Relaxed structures from a DFT study of these cases:
- (cyclopentadienyl)trimethoxohafnium adsorbed on amorphous SiO2 with 4.1 OH per nm²
- the reaction O-H* + HfCp(OMe)3 → O-Hf(C5H5)(OMe)2* + MeOH (HfCp(OMe)3 = (cyclopentadienyl)trimethoxohafnium) on amorphous SiO2 with 4.1 OH per nm²
- the reaction O-H* + HfCp(OMe)3 → O-Hf(OMe)3* + CpH (HfCp(OMe)3 = (cyclopentadienyl)trimethoxohafnium) on amorphous SiO2 with 4.1 OH per nm²

They can include metastable forms and reference structures, such as a clean host or a free molecule. Learned potentials proposed many of the starting structures, and made any amorphous part.

A slab (C7H22HfO62Si29), relaxed in r2SCAN+rVV10 with the first 34 atoms held:
121
Lattice="12.0481 0 0 -0.1842 12.0409 0 0 0 32.5" pbc="T T F"
H 6.495 8.504 6
H 1.397 2.37 6.221
H 5.891 4.253 6.189
H 11.44 11.547 6.236
O 0.269 11.59 6.618
O 0.771 2.226 6.933
O 8.161 3.645 7.092
H 10.634 4.226 7.212
Si 6.606 3.958 7.436
Si 6.571 8.685 7.449
Si 0.771 0.764 7.654
O 7.192 10.182 7.744
H 2.94 4.14 7.884
Si 9.444 3.98 8.027
O 5.941 2.668 8.148
O 7.549 7.546 8.092
O 5.076 8.57 8.086
O 2.237 0.405 8.21
O 6.488 5.182 8.481
O 9.145 0.083 8.704
O 11.695 0.874 8.784
O 9.067 5.368 8.81
O 3.884 10.753 8.875
O 9.703 2.679 8.951
Si 7.654 6.183 8.968
Si 7.948 10.878 9.001
Si 3.326 0.06 9.347
Si 10.2 1.178 9.301
Si 4.285 9.267 9.312
O 8.806 9.659 9.647
O 2.968 8.441 9.835
O 6.863 11.426 10.101
O 5.329 9.28 10.562
O 2.308 11.819 10.685
Si 3.014 4.293 9.33
O 3.007 5.889 9.462
O 4.471 1.164 9.661
Si 5.366 2.515 9.671
O 4.385 3.748 9.987
O 1.808 3.584 10.153
O 7.318 6.417 10.536
Si 2.848 7.02 10.571
O 6.521 2.619 10.819
O 10.348 1.093 10.9
Si 9.197 9.469 11.214
O 1.402 6.794 11.275
O 11.725 3.277 11.542
O 10.686 9.984 11.498
O 4.131 7.028 11.578
Si 1.292 3.308 11.665
O 8.999 7.955 11.71
Si 7.111 11.491 11.705
O 9.036 3.186 11.759
Si 10.445 2.365 11.907
Si 4.961 8.4 11.91
O 7.969 0.861 12.038
Si 7.612 2.433 12.011
Si 7.655 7.079 11.965
Si 2.006 0.28 12.14
O 8.178 10.357 12.102
O 1.944 1.915 12.224
O 0.331 11.781 12.366
O 6.406 7.994 12.491
O 1.688 4.575 12.634
Si 1.17 6.125 12.738
O 5.868 11.331 12.731
Si 11.428 10.568 12.809
O 3.971 9.259 12.85
O 7.938 6.048 13.171
O 11.71 6.149 13.341
O 2.758 11.62 13.271
O 10.702 1.829 13.393
O 0.243 9.316 13.36
O 7.152 2.751 13.532
O 1.967 7.166 13.716
O 10.366 11.214 13.87
Si 3.369 10.276 13.956
Si 1.173 8.447 14.368
Si 5.959 11.282 14.38
Si 10.335 0.689 14.48
H 8.023 10.425 14.538
Si 8.248 6.462 14.727
O 9.705 7.203 14.74
O 8.775 0.93 14.841
Si 11.191 6.593 14.841
Si 7.417 1.844 14.882
O 2.29 9.489 14.89
O 7.131 10.26 14.866
O 4.573 10.687 14.937
O 6.247 0.729 14.97
H 2.477 4.258 15.005
H 7.025 8.323 15.133
O 7.112 7.389 15.375
O 0.154 7.75 15.424
O 8.384 5.113 15.631
O 11.289 0.874 15.741
O 11.101 5.313 15.825
H 11.819 4.614 15.878
H 9.316 4.948 15.875
C 2.141 4.185 16.041
O 0.889 3.506 16.093
H 7.583 3.707 16.052
O 7.35 2.764 16.189
H 2.033 5.193 16.454
H 2.901 3.65 16.615
Hf 0.352 1.845 17.036
H 4.019 0.589 17.063
O 1.996 0.91 17.113
H 2.834 11.174 17.207
C 3.118 0.174 17.521
H 9.387 2.475 17.818
C 10.317 2.348 18.357
H 11.161 4.406 18.418
H 3.224 0.211 18.61
H 10.355 0.154 18.741
C 11.248 3.362 18.678
C 10.826 1.119 18.85
C 0.289 2.762 19.358
C 0.02 1.375 19.472
H 1.167 3.272 19.727
H 0.664 0.641 19.934

A slab (H12O60Si29), relaxed in r2SCAN+rVV10 with the first 34 atoms held:
101
Lattice="12.0481 0 0 -0.1842 12.0409 0 0 0 32.5" pbc="T T F"
H 6.495 8.504 6
H 1.397 2.37 6.221
H 5.891 4.253 6.189
H 11.44 11.547 6.236
O 0.269 11.59 6.618
O 0.771 2.226 6.933
O 8.161 3.645 7.092
H 10.634 4.226 7.212
Si 6.606 3.958 7.436
Si 6.571 8.685 7.449
Si 0.771 0.764 7.654
O 7.192 10.182 7.744
H 2.94 4.14 7.884
Si 9.444 3.98 8.027
O 5.941 2.668 8.148
O 7.549 7.546 8.092
O 5.076 8.57 8.086
O 2.237 0.405 8.21
O 6.488 5.182 8.481
O 9.145 0.083 8.704
O 11.695 0.874 8.784
O 9.067 5.368 8.81
O 3.884 10.753 8.875
O 9.703 2.679 8.951
Si 7.654 6.183 8.968
Si 7.948 10.878 9
Si 3.326 0.06 9.346
Si 10.2 1.178 9.301
Si 4.285 9.267 9.312
O 8.806 9.659 9.647
O 2.968 8.441 9.835
O 6.863 11.426 10.101
O 5.329 9.28 10.562
O 2.308 11.819 10.685
Si 3.015 4.297 9.329
O 3.014 5.893 9.455
O 4.472 1.164 9.66
Si 5.362 2.515 9.667
O 4.387 3.75 9.988
O 1.811 3.588 10.153
O 7.314 6.423 10.531
Si 2.849 7.019 10.572
O 6.524 2.615 10.814
O 10.338 1.093 10.903
Si 9.199 9.467 11.214
O 1.408 6.781 11.274
O 11.731 3.272 11.536
O 10.682 9.996 11.502
O 4.137 7.026 11.572
Si 1.3 3.313 11.669
O 8.997 7.956 11.712
Si 7.106 11.483 11.703
O 9.038 3.181 11.76
Si 10.452 2.368 11.905
Si 4.961 8.397 11.91
Si 7.612 2.436 12.001
Si 7.654 7.076 11.964
Si 2.006 0.28 12.142
O 7.948 0.858 12.071
O 8.182 10.36 12.104
O 1.948 1.914 12.218
O 0.325 11.791 12.372
O 6.408 7.994 12.495
O 1.69 4.573 12.64
Si 1.17 6.123 12.746
O 5.86 11.299 12.716
Si 11.424 10.575 12.815
O 3.969 9.254 12.85
O 7.936 6.021 13.144
O 11.709 6.157 13.336
O 2.759 11.615 13.267
O 10.706 1.841 13.4
O 0.231 9.326 13.368
O 7.15 2.771 13.527
O 1.964 7.179 13.707
O 10.35 11.23 13.871
Si 3.357 10.266 13.957
Si 1.161 8.445 14.374
H 7.993 10.294 14.416
Si 5.954 11.229 14.362
Si 10.339 0.698 14.477
Si 8.269 6.376 14.714
O 9.699 7.156 14.729
Si 7.395 1.823 14.831
O 7.132 10.219 14.847
O 6.265 0.687 14.935
O 8.8 1.013 14.895
Si 11.2 6.572 14.855
O 2.279 9.489 14.887
O 4.566 10.673 14.937
H 6.994 8.183 15.19
O 7.111 7.249 15.408
O 0.141 7.751 15.42
O 8.543 5.025 15.554
O 11.325 0.773 15.752
H 7.871 4.366 15.801
O 11.264 5.294 15.839
H 10.379 4.924 15.991
H 11.508 1.63 16.143
O 7.213 2.839 16.093
H 7.04 2.474 16.963

A slab (C3H20HfO63Si29), relaxed in r2SCAN+rVV10 with the first 34 atoms held:
116
Lattice="12.0481 0 0 -0.1842 12.0409 0 0 0 32.5" pbc="T T F"
H 6.495 8.504 6
H 1.397 2.37 6.221
H 5.891 4.253 6.189
H 11.44 11.547 6.236
O 0.269 11.59 6.618
O 0.771 2.226 6.933
O 8.161 3.645 7.092
H 10.634 4.226 7.212
Si 6.606 3.958 7.436
Si 6.571 8.685 7.449
Si 0.771 0.764 7.654
O 7.192 10.182 7.744
H 2.94 4.14 7.884
Si 9.444 3.98 8.027
O 5.941 2.668 8.148
O 7.549 7.546 8.092
O 5.076 8.57 8.086
O 2.237 0.405 8.21
O 6.488 5.182 8.481
O 9.145 0.083 8.704
O 11.695 0.874 8.784
O 9.067 5.368 8.81
O 3.884 10.753 8.875
O 9.703 2.679 8.951
Si 7.654 6.183 8.968
Si 7.948 10.878 9
Si 3.326 0.06 9.346
Si 10.2 1.178 9.301
Si 4.285 9.267 9.312
O 8.806 9.659 9.647
O 2.968 8.441 9.835
O 6.863 11.426 10.101
O 5.329 9.28 10.562
O 2.308 11.819 10.685
Si 2.991 4.291 9.33
O 2.979 5.887 9.46
O 4.475 1.166 9.665
Si 5.36 2.526 9.677
O 4.367 3.751 9.983
O 1.786 3.573 10.15
O 7.318 6.447 10.526
Si 2.845 7.018 10.575
O 10.315 1.077 10.904
O 6.499 2.67 10.853
Si 9.222 9.498 11.209
O 1.412 6.793 11.299
O 10.714 10.004 11.474
O 11.726 3.224 11.583
O 4.149 7.014 11.557
Si 1.296 3.29 11.674
O 9.01 7.99 11.72
Si 7.097 11.472 11.707
O 9.033 3.168 11.795
Si 10.435 2.327 11.936
Si 7.658 7.124 11.942
Si 4.952 8.397 11.905
Si 7.59 2.447 12.041
Si 2.025 0.278 12.146
O 7.877 0.871 12.057
O 8.227 10.403 12.101
O 1.977 1.91 12.224
O 0.344 11.794 12.36
O 6.404 8.011 12.493
O 1.692 4.557 12.633
O 5.863 11.22 12.721
Si 1.171 6.1 12.755
O 3.928 9.227 12.833
Si 11.484 10.544 12.789
O 7.966 6.062 13.112
O 11.7 6.132 13.335
O 0.309 9.277 13.269
O 2.768 11.604 13.273
O 10.661 1.768 13.423
O 7.205 2.762 13.61
O 1.964 7.124 13.75
O 10.471 11.145 13.92
Si 3.342 10.24 13.955
Si 1.163 8.422 14.357
Si 5.93 11.205 14.371
Si 10.308 0.6 14.489
O 8.706 0.711 14.717
H 7.658 4.231 14.693
Si 8.225 6.371 14.691
H 8.013 10.508 14.727
O 6.174 0.683 14.885
Si 7.42 1.703 14.896
Si 11.29 6.471 14.902
O 9.73 6.875 14.925
O 2.262 9.472 14.891
O 7.112 10.216 14.909
O 4.558 10.604 14.935
H 7.121 8.303 15.183
O 8.043 4.861 15.336
O 7.156 7.349 15.368
O 0.095 7.785 15.39
O 11.117 0.827 15.858
O 11.688 5.261 15.868
H 11.124 4.512 16.139
O 7.511 2.539 16.227
H 10.87 1.645 16.334
O 10.371 3.241 17.122
Hf 8.501 3.905 17.348
H 0.264 2.939 17.759
O 8.81 5.756 17.782
H 8.152 7.703 17.786
H 9.91 7.484 17.885
C 11.353 3.262 18.168
C 8.945 7.08 18.208
H 11.465 4.273 18.566
H 11.057 2.584 18.971
O 7.974 3.226 19.043
H 8.892 7.133 19.3
H 6.339 2.252 19.815
C 7.285 2.697 20.136
H 7.886 1.921 20.618
H 7.074 3.48 20.871

A slab (C3H20HfO63Si29), relaxed in r2SCAN+rVV10 with the first 34 atoms held:
116
Lattice="12.0481 0 0 -0.1842 12.0409 0 0 0 32.5" pbc="T T F"
H 6.495 8.504 6
H 1.397 2.37 6.221
H 5.891 4.253 6.189
H 11.44 11.547 6.236
O 0.269 11.59 6.618
O 0.771 2.226 6.933
O 8.161 3.645 7.092
H 10.634 4.226 7.212
Si 6.606 3.958 7.436
Si 6.571 8.685 7.449
Si 0.771 0.764 7.654
O 7.192 10.182 7.744
H 2.94 4.14 7.884
Si 9.444 3.98 8.027
O 5.941 2.668 8.148
O 7.549 7.546 8.092
O 5.076 8.57 8.086
O 2.237 0.405 8.21
O 6.488 5.182 8.481
O 9.145 0.083 8.704
O 11.695 0.874 8.784
O 9.067 5.368 8.81
O 3.884 10.753 8.875
O 9.703 2.679 8.951
Si 7.654 6.183 8.968
Si 7.948 10.878 9
Si 3.326 0.06 9.346
Si 10.2 1.178 9.301
Si 4.285 9.267 9.312
O 8.806 9.659 9.647
O 2.968 8.441 9.835
O 6.863 11.426 10.101
O 5.329 9.28 10.562
O 2.308 11.819 10.685
Si 3.003 4.289 9.331
O 2.981 5.884 9.464
O 4.474 1.167 9.665
Si 5.366 2.522 9.68
O 4.382 3.755 9.984
O 1.805 3.56 10.15
O 7.305 6.442 10.522
Si 2.844 7.018 10.576
O 10.32 1.077 10.903
O 6.502 2.647 10.865
Si 9.218 9.487 11.209
O 1.41 6.788 11.299
O 10.712 9.983 11.482
O 11.73 3.235 11.557
O 4.146 7.018 11.56
Si 1.3 3.286 11.669
O 9.004 7.977 11.707
Si 7.101 11.474 11.707
O 9.036 3.17 11.778
Si 10.441 2.339 11.92
Si 7.648 7.12 11.935
Si 4.95 8.4 11.906
Si 2.017 0.266 12.148
O 7.897 0.863 12.082
Si 7.603 2.442 12.051
O 8.219 10.392 12.099
O 1.959 1.898 12.229
O 0.34 11.768 12.367
O 6.404 8.02 12.486
O 1.697 4.55 12.63
O 5.859 11.235 12.715
Si 1.172 6.094 12.756
O 3.934 9.229 12.842
Si 11.47 10.527 12.802
O 7.937 6.063 13.111
O 11.705 6.112 13.341
O 0.279 9.264 13.317
O 2.759 11.595 13.278
O 10.681 1.786 13.407
O 7.248 2.772 13.623
O 1.968 7.118 13.747
O 10.431 11.149 13.902
Si 3.343 10.236 13.964
Si 1.159 8.399 14.379
Si 5.938 11.221 14.365
Si 10.35 0.618 14.473
H 7.747 4.302 14.741
Si 8.2 6.445 14.677
H 8.029 10.503 14.682
O 8.776 0.778 14.81
O 9.695 7.021 14.842
O 6.225 0.693 14.886
Si 7.455 1.734 14.922
Si 11.219 6.474 14.878
O 2.267 9.455 14.898
O 7.126 10.234 14.89
O 4.563 10.628 14.935
H 7.133 8.39 15.181
O 7.132 7.431 15.343
O 8.037 4.97 15.39
O 0.107 7.724 15.409
O 11.297 0.784 15.77
O 11.348 5.161 15.784
H 11.467 1.674 16.089
O 7.477 2.583 16.249
H 10.656 5.039 16.496
H 5.212 6.833 16.979
Hf 7.766 4.096 17.526
O 9.595 4.896 17.691
O 6.328 5.31 17.775
C 5.267 6.216 17.878
H 4.323 5.678 18.001
H 11.405 5.117 18.649
H 5.41 6.869 18.744
C 10.336 5.188 18.867
O 7.802 3.1 19.153
H 10.119 6.204 19.209
H 10.091 4.485 19.668
H 7.442 1.243 19.945
C 7.617 2.277 20.261
H 8.503 2.294 20.904
H 6.757 2.61 20.851
